Relaxed structures from a DFT study of the aqueous cleavage of the Al-O bond of Al(OH)2(H2O)-OAl(OH)2(H2O) (a cluster model of Al2O3) by water (helped by NH3); 3 further explicit waters, hydrolysis

They can include metastable forms and fragments. Learned potentials proposed many of the starting structures.

The reactants' complex (2 Al, 19 H, 1 N and 11 O atoms, singlet), relaxed in B3LYP-D4 in a continuum of water:
33
pbc="F F F"
O 1.384 -0.007 -2.276
Al 0.735 1.203 -1.173
O -0.943 1.404 -1.667
O 1.645 2.699 -1.039
O 0.765 0.511 0.498
Al -0.439 0.534 1.851
O 0.379 0.646 3.39
O -1.343 -0.972 1.604
O 2.506 -1.431 0.9
O -1.405 1.992 1.705
N -2.201 -0.998 -1.068
O 0.101 -2.363 -2.075
O 0.302 -2.979 0.636
O 0.244 4.104 0.945
H 2.34 -0.15 -2.271
H -1.416 2.165 -1.302
H 1.758 3.229 -1.84
H 0.299 -2.937 -2.829
H 0.993 -0.061 3.627
H -1.952 -1.253 2.301
H -3.181 -1.162 -1.313
H 1.782 -2.112 0.875
H 0.622 -1.522 -2.214
H -2.133 1.98 1.069
H -2.051 -1.075 -0.036
H -1.888 -0.039 -1.359
H -1.581 -1.68 -1.543
H 1.494 -0.164 0.654
H 2.859 -1.459 1.802
H 0.225 -2.86 -0.338
H -0.321 -2.311 1.013
H -0.362 3.382 1.235
H 0.783 3.682 0.239

The products' complex (2 Al, 19 H, 1 N and 11 O atoms, singlet), relaxed in B3LYP-D4 in a continuum of water:
33
pbc="F F F"
O -1.334 -3.169 2.919
Al -1.081 -2.038 1.6
O -1.337 -2.734 -0.008
O 0.611 -1.497 1.711
O -2.095 -0.586 1.681
Al 0.429 1.835 0.185
O 1.02 2.822 -1.142
O 0.55 2.549 1.781
O 1.487 0.329 0.197
O 1.919 -0.62 -2.244
N -0.96 -0.829 -1.966
O -1.207 1.318 -0.154
O 2.127 1.811 -3.352
O -1.121 1.219 3.548
H -2.218 -3.543 3.036
H -0.914 -3.582 -0.197
H 0.975 -1.365 2.597
H -1.512 0.557 2.932
H 1.377 3.696 -0.934
H 1.427 2.744 2.136
H 1.15 -0.438 0.814
H 1.721 -0.074 -0.691
H 2.079 0.216 -2.762
H 2.657 -1.218 -2.439
H 0.03 -0.862 -2.264
H -1.141 -1.63 -1.304
H -1.58 -0.879 -2.779
H -3.055 -0.7 1.699
H -1.116 0.059 -1.431
H 1.694 2.24 -2.56
H 1.512 1.952 -4.088
H -1.591 0.694 0.505
H -0.501 1.726 2.973
